Relaxed structures from a DFT study of As on N's site at the threading screw (c-type) dislocation in GaN (P63mc)

They can include metastable forms and reference structures, such as a clean host or a free molecule. Learned potentials proposed many of the starting structures, and made any amorphous part.

The defect in the dipole's cell (AsGa336N335), relaxed in r2SCAN:
672
Lattice="17.5781 -19.2567 2.5678 20.6375 19.2567 -2.5087 0 0 10.3674" pbc="T T T"
N 15.377 13.306 -1.391
N 16.961 10.537 -1.347
N 23.32 10.566 -1.312
N 24.899 13.334 -1.294
N 20.139 10.615 -1.177
N 18.537 13.342 -1.193
N 21.73 13.353 -1.166
N 23.297 16.11 -0.993
Ga 13.728 8.698 -0.911
Ga 26.542 8.727 -0.885
N 20.115 16.1 -0.949
Ga 15.338 11.457 -0.803
Ga 15.329 5.94 -0.657
Ga 24.934 5.979 -0.676
Ga 16.896 8.714 -0.667
Ga 20.135 8.714 -0.657
Ga 23.373 8.739 -0.652
Ga 24.934 11.481 -0.737
Ga 18.505 11.491 -0.609
Ga 21.762 11.502 -0.589
Ga 16.923 14.227 -0.571
Ga 18.526 5.916 -0.5
Ga 21.745 5.932 -0.503
Ga 20.127 14.228 -0.463
Ga 23.332 14.24 -0.509
N 4.249 3.245 -0.253
Ga 16.94 3.192 -0.324
Ga 20.142 3.214 -0.278
Ga 23.334 3.224 -0.339
Ga 18.514 16.967 -0.242
Ga 21.705 16.976 -0.227
Ga 12.194 0.455 0.02
Ga 15.378 0.454 -0.007
Ga 18.565 0.463 0.006
Ga 21.738 0.476 0.017
Ga 24.883 0.505 -0.003
N 32.809 3.212 0
N 7.495 3.233 0.058
N 9.262 0.387 0.234
Ga 2.633 2.295 0.23
Ga 23.383 -2.267 0.387
Ga 5.828 2.292 0.352
Ga 34.459 2.265 0.382
N 28.252 -3.171 0.49
Ga 13.823 -2.29 0.482
N 9.048 5.952 0.503
N 31.233 5.963 0.473
Ga 26.564 -2.241 0.623
Ga 31.255 2.238 0.643
N 29.582 3.206 0.643
N 10.61 8.706 0.698
N 29.666 8.73 0.735
Ga 24.979 -5.017 0.788
N 8.947 -3.147 0.775
N 10.736 3.213 0.809
Ga 32.873 5.015 0.848
N 7.433 -5.925 0.918
Ga 12.244 -5.026 0.907
Ga 10.633 -2.246 0.937
Ga 9.047 2.385 0.873
Ga 7.39 5.033 0.873
N 28.072 5.962 0.93
N 12.213 5.943 0.974
N 13.776 8.698 1.043
Ga 10.654 -7.772 1.14
Ga 26.565 -7.781 1.083
N 31.378 -3.163 1.148
N 26.502 8.732 1.069
Ga 28.149 -4.999 1.191
Ga 8.978 7.78 1.151
N 15.383 11.446 1.153
N 24.909 11.501 1.221
N 5.815 -3.161 1.313
N 26.499 3.17 1.34
Ga 29.719 5.015 1.312
N 15.363 5.916 1.3
N 24.91 5.952 1.278
N 16.926 8.702 1.27
N 20.138 8.708 1.321
N 23.351 8.736 1.285
N 18.523 11.488 1.329
N 21.755 11.504 1.349
Ga 29.733 -7.788 1.448
Ga 9.065 -4.985 1.362
N 13.793 3.132 1.438
Ga 10.575 5.022 1.393
N 18.545 5.896 1.438
N 21.735 5.912 1.435
N 16.968 14.24 1.382
N 23.317 14.266 1.444
Ga 7.484 -7.77 1.497
N 34.513 -3.153 1.518
Ga 29.734 -2.203 1.538
Ga 12.149 7.785 1.539
Ga 28.128 7.799 1.545
N 20.138 14.246 1.49
N 16.963 3.152 1.632
N 23.338 3.171 1.616
Ga 13.749 10.538 1.648
Ga 31.323 -5.032 1.685
N 7.161 -0.37 1.661
N 28.249 0.357 1.722
N 20.152 3.171 1.681
Ga 26.53 10.567 1.715
N 18.546 17.002 1.711
N 21.714 17.01 1.726
Ga 5.881 -5.028 1.782
N 4.165 -0.381 1.803
Ga 28.131 2.293 1.841
Ga 26.538 5.051 1.815
Ga 15.324 7.777 1.846
Ga 15.365 13.26 1.841
Ga 7.398 -2.251 1.887
N 1.023 -0.399 1.851
N 32.872 -0.366 1.869
N 36.065 -0.401 1.92
N 15.409 0.385 1.948
Ga 13.741 5.022 1.869
Ga 18.51 7.771 1.911
Ga 21.772 7.787 1.915
Ga 24.952 7.806 1.853
Ga 16.938 10.534 1.903
Ga 20.14 10.586 1.902
Ga 23.345 10.568 1.935
Ga 24.934 13.323 1.934
N 12.248 0.286 1.974
N 18.587 0.412 1.962
N 21.775 0.419 1.974
N 24.979 0.406 1.959
Ga 18.536 13.306 2.041
N 29.538 -0.282 2.053
Ga 12.222 2.215 2.054
Ga 16.937 5.028 2.1
Ga 23.348 5.047 2.087
Ga 21.739 13.321 2.068
N 18.61 -16.018 2.248
Ga 4.254 -2.269 2.186
Ga 32.895 -2.284 2.153
N 2.619 2.357 2.185
Ga 20.144 5.042 2.17
Ga 23.326 16.07 2.233
N 15.397 -16.026 2.303
N 17.016 -2.341 2.279
N 20.208 -2.329 2.264
N 23.413 -2.325 2.346
Ga 8.803 0.343 2.308
Ga 15.371 2.278 2.317
Ga 24.946 2.306 2.284
N 34.445 2.346 2.341
N 5.804 2.384 2.3
Ga 20.127 16.052 2.277
N 13.835 -2.367 2.433
Ga 18.561 2.293 2.397
Ga 21.752 2.303 2.397
N 17.001 -13.288 2.501
N 20.212 -13.281 2.509
N 18.613 -5.073 2.486
N 21.812 -5.064 2.536
N 18.608 -10.548 2.605
N 17.011 -7.814 2.63
N 20.212 -7.807 2.617
N 15.419 -5.083 2.584
N 26.648 -2.342 2.601
Ga 2.602 0.469 2.587
Ga 5.718 0.479 2.582
N 31.234 2.424 2.634
N 13.79 -13.293 2.652
N 23.424 -13.286 2.691
N 15.404 -10.553 2.682
N 21.814 -10.544 2.684
N 25.01 -5.05 2.743
Ga 17.003 -0.458 2.7
Ga 20.182 -0.449 2.705
Ga 23.372 -0.435 2.734
Ga 34.479 0.447 2.688
Ga 31.361 0.546 2.69
Ga 37.654 0.46 2.665
Ga 17.015 -16.968 2.8
N 13.814 -7.817 2.794
N 23.412 -7.799 2.757
Ga 13.841 -0.466 2.752
Ga 26.582 -0.429 2.757
N 8.96 2.268 2.829
N 7.418 5.061 2.826
N 32.852 5.078 2.803
N 12.204 -10.539 2.908
N 25.012 -10.548 2.917
N 12.233 -5.093 2.859
N 10.679 -2.423 2.896
N 26.599 -7.796 3.039
Ga 18.616 -3.204 2.979
Ga 21.803 -3.191 3.017
Ga 4.202 3.216 2.974
Ga 15.418 -14.226 3.123
Ga 18.607 -14.218 3.058
Ga 21.792 -14.217 3.146
N 10.613 -7.772 3.097
N 28.201 -5.061 3.149
Ga 15.443 -3.214 3.067
Ga 10.714 -0.537 3.105
N 9.023 7.767 3.108
Ga 17.017 -11.471 3.236
Ga 20.201 -11.464 3.239
Ga 17.028 -5.963 3.204
Ga 20.209 -5.952 3.184
Ga 25.003 -3.167 3.193
Ga 32.876 3.198 3.222
Ga 15.431 -8.722 3.341
Ga 18.614 -8.712 3.256
Ga 21.797 -8.706 3.324
Ga 23.391 -5.941 3.313
N 9.013 -4.991 3.322
Ga 7.375 3.181 3.27
N 29.641 5.031 3.271
Ga 13.83 -11.472 3.386
Ga 23.381 -11.466 3.403
N 29.78 -7.797 3.404
Ga 13.854 -5.976 3.383
Ga 12.301 -3.244 3.363
N 10.617 4.968 3.354
Ga 24.973 -8.709 3.54
N 7.44 -7.753 3.454
N 29.932 -2.483 3.48
N 12.189 7.75 3.496
N 28.083 7.793 3.5
Ga 12.241 -8.707 3.569
Ga 26.557 -5.95 3.609
N 31.413 -5.085 3.633
N 13.787 10.53 3.604
Ga 10.658 -11.47 3.68
Ga 10.656 -5.935 3.725
N 5.849 -4.976 3.74
Ga 28.194 -3.233 3.713
Ga 8.973 5.926 3.727
Ga 31.296 5.943 3.698
N 26.492 10.566 3.671
N 7.431 -2.169 3.846
N 27.964 2.249 3.795
N 13.782 4.979 3.826
N 26.474 5.037 3.769
N 15.353 7.758 3.798
N 18.5 7.753 3.846
N 24.918 7.798 3.804
N 20.138 10.614 3.838
N 15.377 13.304 3.793
Ga 9.068 -8.696 3.9
Ga 28.145 -8.712 3.872
Ga 29.634 3.21 3.877
N 21.776 7.77 3.85
Ga 10.561 8.701 3.924
N 16.965 10.536 3.857
N 23.314 10.564 3.89
N 24.899 13.332 3.89
Ga 29.747 -5.967 4.036
Ga 9.08 -3.165 3.979
N 12.233 2.171 3.998
Ga 10.558 3.134 4
N 23.318 5.031 4.037
Ga 29.714 8.719 3.961
N 18.541 13.335 3.993
N 21.725 13.344 4.02
Ga 7.481 -5.929 4.145
N 32.981 -2.258 4.1
N 4.26 -2.224 4.141
Ga 29.73 -0.704 4.127
N 16.952 5.002 4.052
N 20.139 5.034 4.126
N 24.881 2.276 4.233
Ga 12.142 5.929 4.2
Ga 28.117 5.969 4.158
Ga 20.133 8.719 4.246
N 20.115 16.099 4.233
N 23.295 16.108 4.188
N 15.373 2.238 4.269
N 21.727 2.274 4.35
Ga 13.73 8.699 4.267
Ga 26.54 8.729 4.294
Ga 31.391 -3.304 4.399
N 18.557 2.262 4.351
Ga 15.342 11.455 4.389
Ga 5.898 -3.172 4.538
N 2.645 0.507 4.539
N 5.85 0.54 4.514
Ga 15.329 5.941 4.526
Ga 24.935 5.98 4.506
Ga 16.929 8.691 4.489
Ga 23.339 8.717 4.505
Ga 24.93 11.479 4.455
N 31.307 0.414 4.644
N 34.493 0.486 4.641
N 37.672 0.497 4.619
Ga 26.512 3.249 4.566
Ga 18.541 11.474 4.553
Ga 21.725 11.483 4.574
Ga 16.926 14.224 4.607
Ga 34.519 -3.217 4.743
N 13.771 -0.515 4.707
N 16.976 -0.494 4.655
N 20.158 -0.485 4.658
N 23.315 -0.48 4.686
N 26.405 -0.482 4.715
Ga 13.734 3.192 4.66
Ga 18.528 5.968 4.666
Ga 21.744 5.984 4.663
Ga 20.127 14.228 4.72
Ga 23.329 14.236 4.669
N 17.006 -16.911 4.756
Ga 23.329 3.233 4.837
N 18.601 -3.229 4.934
Ga 7.505 -0.402 4.9
Ga 28.011 0.507 4.926
N 4.248 3.244 4.931
Ga 16.945 3.201 4.853
Ga 20.142 3.224 4.909
Ga 18.514 16.967 4.941
N 18.605 -14.171 5.012
N 15.393 -3.235 5.023
N 21.807 -3.223 4.974
Ga 4.258 -0.442 5.037
Ga 21.705 16.975 4.956
N 15.406 -14.179 5.078
N 21.8 -14.163 5.099
N 20.214 -5.964 5.138
Ga 1.056 -0.454 5.08
Ga 32.891 -0.498 5.08
Ga 36.085 -0.468 5.145
N 10.461 -0.409 5.085
N 17.008 -11.441 5.189
N 20.208 -11.436 5.192
N 18.611 -8.703 5.209
N 17.007 -5.968 5.158
N 25.02 -3.216 5.154
Ga 12.194 0.456 5.203
Ga 15.38 0.459 5.175
Ga 18.566 0.467 5.19
Ga 21.737 0.48 5.201
Ga 24.882 0.51 5.178
N 7.492 3.231 5.241
N 32.812 3.21 5.183
N 13.808 -11.444 5.34
N 15.406 -8.706 5.295
N 21.815 -8.702 5.278
N 13.797 -5.965 5.339
N 23.421 -5.962 5.27
N 12.165 -3.209 5.326
N 23.408 -11.447 5.356
N 9.261 0.385 5.417
Ga 2.632 2.292 5.413
Ga 15.417 -16.057 5.529
Ga 18.602 -16.046 5.477
N 12.202 -8.703 5.525
N 25.015 -8.715 5.496
Ga 17.007 -2.287 5.508
Ga 20.195 -2.281 5.491
Ga 5.825 2.289 5.535
N 10.616 -11.465 5.636
N 26.62 -5.955 5.568
Ga 23.383 -2.265 5.571
Ga 34.46 2.262 5.565
Ga 17.012 -13.301 5.73
Ga 20.194 -13.293 5.738
N 10.592 -5.936 5.684
Ga 18.611 -5.036 5.715
N 28.252 -3.169 5.673
Ga 13.824 -2.288 5.665
N 9.043 5.95 5.686
N 31.238 5.962 5.656
Ga 18.608 -10.543 5.835
N 28.194 -8.726 5.829
Ga 20.205 -7.787 5.847
Ga 15.427 -5.04 5.814
Ga 21.798 -5.029 5.765
Ga 26.565 -2.239 5.806
Ga 31.259 2.234 5.825
N 29.587 3.202 5.824
Ga 13.835 -13.302 5.878
Ga 23.374 -13.299 5.917
Ga 15.426 -10.547 5.912
Ga 21.791 -10.54 5.913
N 9.024 -8.7 5.856
Ga 17.019 -7.792 5.86
N 10.598 8.706 5.879
N 29.678 8.73 5.916
Ga 13.835 -7.792 6.024
Ga 23.389 -7.784 5.986
N 29.79 -5.951 5.992
Ga 24.979 -5.016 5.971
N 8.947 -3.146 5.958
N 10.731 3.21 5.991
Ga 32.876 5.013 6.031
Ga 24.973 -10.551 6.145
Ga 12.244 -10.546 6.135
N 7.432 -5.924 6.101
Ga 12.244 -5.025 6.091
Ga 10.633 -2.245 6.12
Ga 9.043 2.382 6.055
Ga 7.387 5.031 6.056
N 28.083 5.958 6.112
N 12.203 5.941 6.156
N 13.74 8.702 6.219
N 26.538 8.735 6.246
Ga 10.654 -7.771 6.324
Ga 26.565 -7.78 6.267
N 31.379 -3.164 6.332
Ga 8.97 7.778 6.335
N 15.381 11.445 6.34
Ga 28.149 -4.998 6.374
N 16.859 8.675 6.449
N 24.911 11.502 6.408
Ga 9.065 -4.984 6.545
N 5.814 -3.161 6.497
N 26.506 3.162 6.523
Ga 29.727 5.011 6.494
N 15.341 5.904 6.484
N 24.932 5.94 6.463
As 20.137 8.696 6.511
N 23.417 8.71 6.464
N 18.509 11.558 6.514
N 21.77 11.574 6.534
Ga 29.735 -7.787 6.632
N 13.786 3.123 6.622
Ga 10.568 5.019 6.575
N 18.49 5.843 6.627
N 21.791 5.859 6.624
N 16.946 14.269 6.56
N 23.339 14.296 6.622
Ga 7.482 -7.769 6.68
N 34.515 -3.154 6.699
Ga 29.735 -2.204 6.722
Ga 12.127 7.783 6.722
Ga 28.15 7.796 6.727
N 20.138 14.267 6.676
N 7.16 -0.37 6.844
N 16.949 3.114 6.81
N 23.353 3.133 6.793
Ga 13.745 10.539 6.831
Ga 31.324 -5.033 6.869
N 28.251 0.354 6.906
N 20.152 3.164 6.864
Ga 26.535 10.568 6.897
N 18.543 17.01 6.895
N 21.718 17.018 6.911
Ga 5.88 -5.028 6.966
N 1.022 -0.4 7.034
N 4.164 -0.382 6.986
Ga 28.138 2.288 7.024
Ga 26.555 5.042 6.999
Ga 15.262 7.771 7.019
Ga 25.013 7.8 7.026
Ga 15.362 13.262 7.023
Ga 7.398 -2.252 7.071
N 32.874 -0.366 7.051
N 36.065 -0.402 7.103
N 15.404 0.372 7.131
N 18.587 0.406 7.146
N 24.985 0.393 7.142
Ga 13.724 5.012 7.053
Ga 16.949 10.526 7.067
Ga 23.337 10.561 7.101
Ga 24.937 13.326 7.117
N 29.542 -0.284 7.235
N 12.245 0.281 7.159
N 21.774 0.413 7.158
Ga 12.215 2.209 7.238
Ga 18.511 13.361 7.221
Ga 21.765 13.376 7.248
Ga 32.897 -2.284 7.335
Ga 16.896 4.974 7.28
Ga 20.144 5.043 7.337
Ga 23.389 4.993 7.266
Ga 18.289 7.646 7.277
Ga 21.991 7.663 7.28
Ga 20.139 10.825 7.259
N 18.61 -16.019 7.432
Ga 4.253 -2.27 7.368
N 20.208 -2.333 7.447
N 2.619 2.357 7.369
Ga 23.335 16.087 7.419
N 15.397 -16.028 7.486
N 17.016 -2.344 7.463
N 23.413 -2.328 7.53
Ga 8.802 0.341 7.492
Ga 15.359 2.259 7.503
Ga 24.959 2.287 7.47
N 34.446 2.346 7.525
N 5.803 2.384 7.483
Ga 20.127 16.068 7.463
N 13.834 -2.372 7.616
Ga 18.56 2.287 7.581
Ga 21.753 2.296 7.58
N 17.002 -13.288 7.684
N 20.211 -13.282 7.692
N 18.613 -5.075 7.669
N 21.812 -5.065 7.719
N 13.792 -13.293 7.835
N 18.608 -10.548 7.789
N 17.011 -7.815 7.813
N 20.212 -7.807 7.801
N 15.419 -5.085 7.767
N 26.65 -2.346 7.785
Ga 2.601 0.469 7.77
Ga 5.717 0.479 7.766
Ga 37.654 0.459 7.848
N 31.235 2.423 7.816
N 23.421 -13.287 7.874
N 15.405 -10.554 7.866
N 21.812 -10.544 7.867
N 23.412 -7.799 7.94
N 25.009 -5.051 7.926
Ga 13.837 -0.473 7.937
Ga 17.002 -0.462 7.884
Ga 20.182 -0.453 7.889
Ga 23.373 -0.439 7.917
Ga 26.585 -0.436 7.943
Ga 34.479 0.446 7.871
Ga 31.362 0.545 7.873
Ga 17.016 -16.97 7.983
N 13.815 -7.818 7.977
N 12.233 -5.095 8.043
N 8.959 2.266 8.011
N 7.418 5.06 8.009
N 32.852 5.077 7.987
N 12.208 -10.539 8.091
N 25.007 -10.548 8.1
N 10.679 -2.424 8.08
Ga 18.607 -14.219 8.242
N 26.597 -7.796 8.222
Ga 18.616 -3.206 8.163
Ga 21.803 -3.193 8.201
Ga 4.201 3.216 8.158
Ga 15.419 -14.228 8.307
Ga 21.791 -14.218 8.329
N 10.615 -7.772 8.28
N 28.199 -5.062 8.332
Ga 15.443 -3.216 8.25
Ga 10.713 -0.539 8.29
N 9.023 7.766 8.293
Ga 17.017 -11.472 8.419
Ga 20.2 -11.464 8.423
Ga 18.614 -8.713 8.44
Ga 17.028 -5.964 8.387
Ga 20.209 -5.953 8.367
Ga 25.003 -3.168 8.377
Ga 32.876 3.198 8.406
Ga 15.432 -8.722 8.524
Ga 21.796 -8.706 8.507
Ga 23.39 -5.942 8.497
N 9.015 -4.991 8.506
Ga 12.3 -3.246 8.547
Ga 7.375 3.18 8.454
N 10.617 4.966 8.537
N 29.641 5.029 8.455
Ga 13.833 -11.473 8.569
Ga 23.379 -11.466 8.586
N 7.443 -7.751 8.637
N 29.777 -7.795 8.588
Ga 13.854 -5.977 8.566
Ga 24.971 -8.71 8.723
N 29.929 -2.484 8.664
N 12.188 7.748 8.681
N 28.084 7.79 8.685
Ga 12.243 -8.707 8.752
Ga 26.555 -5.95 8.793
N 31.409 -5.084 8.817
N 13.784 10.527 8.788
Ga 10.665 -11.472 8.863
Ga 10.657 -5.936 8.909
N 5.854 -4.975 8.924
Ga 28.192 -3.235 8.897
Ga 8.973 5.925 8.912
Ga 31.296 5.942 8.883
N 26.496 10.563 8.854
N 7.433 -2.168 9.029
N 27.963 2.246 8.98
N 13.78 4.976 9.011
N 26.476 5.034 8.954
N 15.349 7.755 8.977
N 24.923 7.795 8.983
Ga 9.071 -8.696 9.083
Ga 28.143 -8.712 9.054
Ga 29.632 3.208 9.063
Ga 10.561 8.7 9.11
Ga 29.714 8.718 9.147
Ga 29.744 -5.967 9.219
Ga 9.081 -3.165 9.163
N 12.232 2.168 9.183
Ga 10.559 3.133 9.186
N 16.942 4.985 9.233
N 23.328 5.014 9.218
N 18.495 7.744 9.204
N 21.783 7.761 9.207
Ga 7.484 -5.928 9.328
N 4.267 -2.213 9.324
N 32.974 -2.247 9.283
Ga 29.729 -0.704 9.309
N 20.139 5.016 9.289
Ga 28.117 5.968 9.343
N 24.884 2.268 9.42
Ga 12.142 5.927 9.386
N 15.37 2.23 9.456
N 18.554 2.257 9.536
N 21.73 2.268 9.535
Ga 31.389 -3.303 9.582
Ga 5.9 -3.17 9.721
N 2.647 0.511 9.723
N 5.853 0.544 9.698
N 16.975 -0.497 9.839
N 20.158 -0.488 9.843
N 31.304 0.418 9.829
N 34.491 0.49 9.825
N 37.672 0.5 9.803
Ga 13.733 3.19 9.845
Ga 26.512 3.247 9.752
N 17.006 -16.911 9.94
Ga 34.51 -3.199 9.929
N 13.771 -0.519 9.892
N 23.315 -0.484 9.87
N 26.405 -0.487 9.902
N 18.601 -3.23 10.118
Ga 7.507 -0.4 10.084
Ga 28.011 0.505 10.111
N 18.605 -14.171 10.196
N 15.393 -3.236 10.207
N 21.807 -3.225 10.158
Ga 4.262 -0.436 10.221
N 15.407 -14.179 10.262
N 21.8 -14.163 10.283
N 17.007 -5.969 10.342
N 20.214 -5.964 10.321
N 25.02 -3.218 10.338
Ga 32.888 -0.492 10.266
Ga 36.084 -0.462 10.33
Ga 1.058 -0.448 10.264
N 10.462 -0.409 10.27
N 17.008 -11.442 10.373
N 20.208 -11.436 10.376
N 18.611 -8.703 10.393
N 13.808 -11.444 10.524
N 23.408 -11.447 10.54
N 15.406 -8.706 10.478
N 21.815 -8.703 10.461
N 13.797 -5.965 10.523
N 23.421 -5.963 10.454
N 12.165 -3.211 10.51
Ga 15.417 -16.058 10.713
Ga 18.602 -16.046 10.66
N 12.202 -8.704 10.709
N 25.015 -8.716 10.68
Ga 17.007 -2.289 10.692
Ga 20.195 -2.283 10.675
N 10.616 -11.467 10.82
N 26.62 -5.956 10.752
Ga 17.012 -13.301 10.914
Ga 20.194 -13.293 10.922
N 10.592 -5.937 10.868
Ga 18.611 -5.037 10.899
Ga 21.798 -5.03 10.949
Ga 18.608 -10.543 11.019
N 9.025 -8.701 11.04
N 28.194 -8.727 11.012
Ga 17.019 -7.792 11.044
Ga 20.205 -7.787 11.031
Ga 15.427 -5.041 10.998
Ga 13.834 -13.302 11.062
Ga 23.374 -13.3 11.101
Ga 15.426 -10.547 11.096
Ga 21.791 -10.541 11.097
Ga 13.835 -7.793 11.208
Ga 23.389 -7.784 11.17
N 29.79 -5.953 11.176
Ga 24.973 -10.551 11.329
Ga 12.244 -10.546 11.319
